Relaxed structures from a DFT study of these cases:
- the Al-Cl pair (Al on Cu's site and Cl on Cu's site) in Cu (Fm-3m); 108-site supercell
- Al on Cu's site in Cu (Fm-3m); 108-site supercell
- Cl on Cu's site in Cu (Fm-3m); 108-site supercell

They can include metastable forms, forms that only their symmetry keeps from distorting, and reference structures, such as a clean host or a free molecule. Many lattices were held, and may come from another functional. Learned potentials proposed many of the starting structures, and made any amorphous part.

A supercell with Al in place of Cu and Cl in place of Cu (1 Al, 1 Cl and 106 Cu atoms), relaxed in r2SCAN:
108
Lattice="0 0 10.7158 10.7158 0 0 0 10.7158 0" pbc="T T T"
Cu 3.574 0.013 0
Cu 0.053 0.069 0
Al 7.076 0.07 0
Cu 1.811 1.81 0
Cu 5.318 1.83 0
Cu 8.932 1.796 0
Cu 0.013 3.57 0
Cu 3.563 3.58 0
Cu 7.133 3.573 0
Cu 1.815 5.329 0
Cu 5.332 5.332 0
Cu 8.93 5.316 0
Cu 0.112 7.037 0
Cu 3.573 7.133 0
Cu 7.067 7.083 0
Cl 9.125 8.673 0
Cu 1.823 8.933 0
Cu 5.347 8.931 0
Cu 1.801 0.013 1.796
Cu 5.335 0.015 1.811
Cu 8.925 0.066 1.846
Cu 0.009 1.799 1.801
Cu 3.571 1.796 1.802
Cu 7.131 1.813 1.811
Cu 1.796 3.567 1.8
Cu 5.346 3.574 1.803
Cu 8.931 3.572 1.801
Cu 0.014 5.333 1.804
Cu 3.574 5.348 1.801
Cu 7.131 5.342 1.798
Cu 1.809 7.131 1.806
Cu 5.342 7.136 1.802
Cu 3.572 8.93 1.8
Cu 7.078 8.937 1.85
Cu 8.92 7.07 1.872
Cu 0.07 8.943 1.865
Cu 0.005 0.014 3.587
Cu 3.567 0.011 3.586
Cu 7.136 0.01 3.592
Cu 1.792 1.791 3.582
Cu 5.348 1.796 3.586
Cu 8.93 1.818 3.603
Cu 0.012 3.568 3.583
Cu 3.57 3.573 3.585
Cu 7.133 3.578 3.587
Cu 1.794 5.348 3.582
Cu 8.931 5.335 3.598
Cu 5.351 5.352 3.583
Cu 0.013 7.132 3.591
Cu 3.573 7.133 3.584
Cu 7.129 7.138 3.589
Cu 1.807 8.929 3.596
Cu 5.327 8.93 3.604
Cu 8.927 8.934 3.595
Cu 1.789 0.01 5.358
Cu 5.347 0.011 5.358
Cu 8.93 0.014 5.358
Cu 0.009 1.792 5.358
Cu 3.568 1.796 5.358
Cu 7.133 1.797 5.358
Cu 1.794 3.571 5.358
Cu 5.347 3.576 5.358
Cu 8.932 3.581 5.358
Cu 0.011 5.347 5.358
Cu 3.571 5.35 5.358
Cu 7.133 5.354 5.358
Cu 1.795 7.133 5.358
Cu 5.35 7.135 5.358
Cu 8.929 7.134 5.358
Cu 0.009 8.932 5.358
Cu 3.563 8.928 5.358
Cu 7.132 8.931 5.358
Cu 0.005 0.014 7.128
Cu 3.567 0.011 7.13
Cu 7.136 0.01 7.124
Cu 1.792 1.791 7.134
Cu 5.348 1.796 7.13
Cu 8.93 1.818 7.113
Cu 0.012 3.568 7.132
Cu 3.57 3.573 7.131
Cu 7.133 3.578 7.129
Cu 1.794 5.348 7.134
Cu 8.931 5.335 7.118
Cu 5.351 5.352 7.133
Cu 0.013 7.132 7.125
Cu 3.573 7.133 7.132
Cu 7.129 7.138 7.127
Cu 1.807 8.929 7.12
Cu 5.327 8.93 7.112
Cu 8.927 8.934 7.121
Cu 8.92 7.07 8.844
Cu 1.801 0.013 8.92
Cu 5.335 0.015 8.905
Cu 8.925 0.066 8.87
Cu 0.009 1.799 8.915
Cu 3.571 1.796 8.914
Cu 7.131 1.813 8.905
Cu 1.796 3.567 8.915
Cu 5.346 3.574 8.913
Cu 8.931 3.572 8.915
Cu 0.014 5.333 8.911
Cu 3.574 5.348 8.915
Cu 7.131 5.342 8.918
Cu 1.809 7.131 8.91
Cu 5.342 7.136 8.913
Cu 0.07 8.943 8.851
Cu 3.572 8.93 8.916
Cu 7.078 8.937 8.866

A supercell with Al in place of Cu and Cl in place of Cu (1 Al, 1 Cl and 106 Cu atoms), relaxed in r2SCAN:
108
Lattice="0 0 10.7158 10.7158 0 0 0 10.7158 0" pbc="T T T"
Cl 3.388 0 0
Al 7.158 0 0
Cu 10.683 0 0
Cu 8.94 1.806 0
Cu 1.712 1.867 0
Cu 5.409 1.854 0
Cu 3.571 3.596 0
Cu 7.169 3.603 0
Cu 10.696 3.599 0
Cu 1.776 5.358 0
Cu 5.365 5.358 0
Cu 8.936 5.358 0
Cu 3.571 7.12 0
Cu 7.169 7.113 0
Cu 10.696 7.117 0
Cu 1.712 8.849 0
Cu 5.409 8.862 0
Cu 8.94 8.91 0
Cu 8.94 0 1.806
Cu 7.151 1.805 1.805
Cu 10.703 1.802 1.802
Cu 1.78 3.589 1.8
Cu 5.365 3.588 1.797
Cu 8.929 3.582 1.799
Cu 3.573 5.358 1.8
Cu 7.151 5.358 1.799
Cu 10.709 5.358 1.798
Cu 1.78 7.126 1.8
Cu 5.365 7.128 1.797
Cu 8.929 7.134 1.799
Cu 7.151 8.911 1.805
Cu 10.703 8.913 1.802
Cu 1.712 0 1.867
Cu 5.409 0 1.854
Cu 3.579 1.852 1.852
Cu 3.579 8.864 1.852
Cu 3.571 0 3.596
Cu 7.169 0 3.603
Cu 10.696 0 3.599
Cu 1.78 1.8 3.589
Cu 5.365 1.797 3.588
Cu 8.929 1.799 3.582
Cu 3.573 3.598 3.598
Cu 7.15 3.582 3.582
Cu 10.711 3.581 3.581
Cu 1.779 5.358 3.581
Cu 5.369 5.358 3.581
Cu 8.932 5.358 3.582
Cu 3.573 7.118 3.598
Cu 7.15 7.133 3.582
Cu 10.711 7.135 3.581
Cu 1.78 8.915 3.589
Cu 5.365 8.919 3.588
Cu 8.929 8.916 3.582
Cu 1.776 0 5.358
Cu 5.365 0 5.358
Cu 8.936 0 5.358
Cu 3.573 1.8 5.358
Cu 7.151 1.799 5.358
Cu 10.709 1.798 5.358
Cu 1.779 3.581 5.358
Cu 5.369 3.581 5.358
Cu 8.932 3.582 5.358
Cu 3.575 5.358 5.358
Cu 7.155 5.358 5.358
Cu 10.711 5.358 5.358
Cu 1.779 7.135 5.358
Cu 5.369 7.135 5.358
Cu 8.932 7.133 5.358
Cu 3.573 8.916 5.358
Cu 7.151 8.917 5.358
Cu 10.709 8.917 5.358
Cu 3.571 0 7.12
Cu 7.169 0 7.113
Cu 10.696 0 7.117
Cu 1.78 1.8 7.126
Cu 5.365 1.797 7.128
Cu 8.929 1.799 7.134
Cu 3.573 3.598 7.118
Cu 7.15 3.582 7.133
Cu 10.711 3.581 7.135
Cu 1.779 5.358 7.135
Cu 5.369 5.358 7.135
Cu 8.932 5.358 7.133
Cu 3.573 7.118 7.118
Cu 7.15 7.133 7.133
Cu 10.711 7.135 7.135
Cu 1.78 8.915 7.126
Cu 5.365 8.919 7.128
Cu 8.929 8.916 7.134
Cu 1.712 0 8.849
Cu 5.409 0 8.862
Cu 8.94 0 8.91
Cu 7.151 1.805 8.911
Cu 10.703 1.802 8.913
Cu 3.579 1.852 8.864
Cu 1.78 3.589 8.915
Cu 5.365 3.588 8.919
Cu 8.929 3.582 8.916
Cu 3.573 5.358 8.916
Cu 7.151 5.358 8.917
Cu 10.709 5.358 8.917
Cu 1.78 7.126 8.915
Cu 5.365 7.128 8.919
Cu 8.929 7.134 8.916
Cu 3.579 8.864 8.864
Cu 7.151 8.911 8.911
Cu 10.703 8.913 8.913

A supercell with Al in place of Cu and Cl in place of Cu (1 Al, 1 Cl and 106 Cu atoms), relaxed in r2SCAN:
108
Lattice="0 0 10.7158 10.7158 0 0 0 10.7158 0" pbc="T T T"
Cu 1.814 1.788 0.023
Cu 5.328 1.797 0.026
Cu 8.94 1.796 0.019
Cu 0.014 3.586 0.009
Cu 3.569 3.583 0.006
Cu 7.136 3.588 0.012
Cu 1.789 5.361 0.005
Cu 5.346 5.364 0.008
Cu 8.931 5.386 0.023
Cu 0.011 7.141 0.006
Cu 3.564 7.136 0.012
Cu 7.131 7.141 0.008
Cu 1.792 8.918 0.008
Cu 5.34 8.912 0.009
Cu 8.941 8.9 0.026
Cu 0.016 10.708 0.012
Cu 3.569 10.703 0.008
Al 7.13 10.702 0.015
Cu 0.016 1.79 1.788
Cu 3.57 1.787 1.791
Cu 7.136 1.798 1.799
Cu 1.793 3.581 1.785
Cu 5.349 3.585 1.789
Cu 8.934 3.588 1.788
Cu 0.009 5.365 1.785
Cu 3.566 5.362 1.789
Cu 7.132 5.368 1.789
Cu 1.79 7.138 1.789
Cu 5.342 7.138 1.793
Cu 8.93 7.142 1.791
Cu 0.013 8.921 1.789
Cu 3.566 8.914 1.793
Cu 7.133 8.912 1.799
Cu 1.796 10.704 1.789
Cu 5.34 10.705 1.799
Cu 8.942 10.708 1.799
Cu 8.938 1.794 3.549
Cu 1.812 1.787 3.551
Cu 5.333 1.79 3.553
Cu 0.013 3.585 3.559
Cu 3.571 3.581 3.566
Cu 7.135 3.588 3.563
Cu 1.789 5.361 3.566
Cu 5.348 5.363 3.569
Cu 8.93 5.384 3.551
Cu 0.009 7.143 3.566
Cu 3.565 7.137 3.569
Cu 7.131 7.141 3.571
Cu 1.791 8.92 3.569
Cu 5.346 8.918 3.571
Cu 8.934 8.905 3.553
Cu 0.016 10.707 3.563
Cu 3.569 10.703 3.571
Cu 7.137 10.709 3.566
Cu 0.072 1.787 5.287
Cu 3.572 1.785 5.348
Cu 7.082 1.79 5.292
Cu 1.8 3.58 5.347
Cu 5.345 3.583 5.348
Cu 8.93 3.644 5.287
Cu 0.009 5.372 5.347
Cu 3.569 5.362 5.348
Cu 1.79 7.141 5.348
Cu 8.929 7.144 5.348
Cu 0.011 8.917 5.348
Cu 8.934 10.654 5.292
Cu 7.133 5.373 5.35
Cu 5.347 7.141 5.35
Cu 3.569 8.919 5.35
Cu 7.133 8.916 5.351
Cu 1.801 10.705 5.35
Cu 5.345 10.705 5.351
Cu 1.812 1.785 7.14
Cu 5.34 1.788 7.141
Cl 8.973 1.829 7.112
Cu 0.067 3.639 7.141
Cu 3.571 3.583 7.141
Cu 7.079 3.639 7.139
Cu 1.806 5.378 7.14
Cu 5.331 5.381 7.142
Cu 8.929 5.383 7.14
Cu 0.011 7.143 7.141
Cu 3.565 7.137 7.141
Cu 7.13 7.141 7.141
Cu 1.809 8.903 7.142
Cu 5.328 8.9 7.143
Cu 8.932 8.912 7.141
Cu 0.067 10.651 7.139
Cu 3.569 10.702 7.141
Cu 7.084 10.656 7.14
Cu 3.573 1.787 8.936
Cu 1.801 3.582 8.934
Cu 5.343 3.585 8.936
Cu 0.01 5.373 8.934
Cu 3.568 5.363 8.938
Cu 7.134 5.374 8.935
Cu 1.791 7.14 8.938
Cu 5.343 7.14 8.939
Cu 8.93 7.145 8.936
Cu 0.013 8.915 8.936
Cu 3.568 8.915 8.939
Cu 7.133 8.908 8.927
Cu 1.802 10.705 8.935
Cu 5.336 10.705 8.927
Cu 0.072 1.79 8.995
Cu 7.084 1.801 8.98
Cu 8.934 3.644 8.995
Cu 8.945 10.655 8.98

A supercell with Al in place of Cu and Cl in place of Cu (1 Al, 1 Cl and 106 Cu atoms), relaxed in r2SCAN:
108
Lattice="0 0 10.7158 10.7158 0 0 0 10.7158 0" pbc="T T T"
Cu 0.005 0.02 0
Cu 3.589 0.025 0
Al 7.119 0.025 0
Cu 1.796 1.791 0
Cu 5.344 1.8 0
Cu 8.932 1.799 0
Cu 0.005 3.557 0
Cu 3.588 3.556 0
Cu 7.119 3.555 0
Cu 1.848 5.296 0
Cu 5.353 5.348 0
Cu 8.867 5.292 0
Cl 0.01 7.134 0
Cu 3.587 7.138 0
Cu 7.124 7.138 0
Cu 5.345 8.927 0
Cu 1.851 8.993 0
Cu 8.877 8.983 0
Cu 1.796 0.013 1.799
Cu 5.349 0.006 1.806
Cu 8.933 0.013 1.805
Cu 0.004 1.792 1.801
Cu 3.576 1.79 1.8
Cu 7.138 1.795 1.806
Cu 1.794 3.563 1.797
Cu 5.354 3.568 1.8
Cu 8.925 3.563 1.798
Cu 3.581 5.349 1.797
Cu 7.13 5.348 1.799
Cu 5.352 7.14 1.801
Cu 3.581 8.935 1.798
Cu 7.131 8.927 1.805
Cu 0.001 5.295 1.855
Cu 1.849 7.143 1.855
Cu 8.867 7.141 1.856
Cu 0.003 8.993 1.856
Cu 0.005 0.025 3.6
Cu 3.575 0.006 3.583
Cu 7.138 0.006 3.585
Cu 1.796 1.788 3.581
Cu 5.355 1.789 3.583
Cu 8.924 1.79 3.582
Cu 0.003 3.552 3.598
Cu 3.576 3.568 3.581
Cu 7.138 3.569 3.583
Cu 1.795 5.348 3.587
Cu 5.356 5.348 3.581
Cu 8.921 5.349 3.588
Cu 0.002 7.142 3.594
Cu 3.592 7.141 3.598
Cu 7.119 7.139 3.6
Cu 1.795 8.938 3.588
Cu 5.354 8.935 3.582
Cu 8.925 8.935 3.589
Cu 1.796 0.008 5.358
Cu 5.355 0.008 5.358
Cu 8.924 0.007 5.358
Cu 0.003 1.789 5.358
Cu 3.579 1.787 5.358
Cu 7.136 1.789 5.358
Cu 1.796 3.566 5.358
Cu 5.356 3.565 5.358
Cu 8.922 3.568 5.358
Cu 0.001 5.347 5.358
Cu 3.578 5.348 5.358
Cu 7.136 5.348 5.358
Cu 1.797 7.143 5.358
Cu 5.355 7.141 5.358
Cu 8.921 7.141 5.358
Cu 0.002 8.939 5.358
Cu 3.576 8.937 5.358
Cu 7.137 8.935 5.358
Cu 0.005 0.025 7.116
Cu 3.575 0.006 7.133
Cu 7.138 0.006 7.131
Cu 1.796 1.788 7.135
Cu 5.355 1.789 7.133
Cu 8.924 1.79 7.134
Cu 0.003 3.552 7.118
Cu 3.576 3.568 7.135
Cu 7.138 3.569 7.133
Cu 1.795 5.348 7.129
Cu 5.356 5.348 7.135
Cu 8.921 5.349 7.128
Cu 0.002 7.142 7.122
Cu 3.592 7.141 7.118
Cu 7.119 7.139 7.116
Cu 1.795 8.938 7.128
Cu 5.354 8.935 7.134
Cu 8.925 8.935 7.127
Cu 1.796 0.013 8.917
Cu 5.349 0.006 8.91
Cu 8.933 0.013 8.911
Cu 0.004 1.792 8.915
Cu 3.576 1.79 8.916
Cu 7.138 1.795 8.91
Cu 1.794 3.563 8.918
Cu 5.354 3.568 8.916
Cu 8.925 3.563 8.917
Cu 0.001 5.295 8.861
Cu 3.581 5.349 8.918
Cu 7.13 5.348 8.917
Cu 1.849 7.143 8.861
Cu 5.352 7.14 8.915
Cu 8.867 7.141 8.86
Cu 3.581 8.935 8.917
Cu 7.131 8.927 8.911
Cu 0.003 8.993 8.86
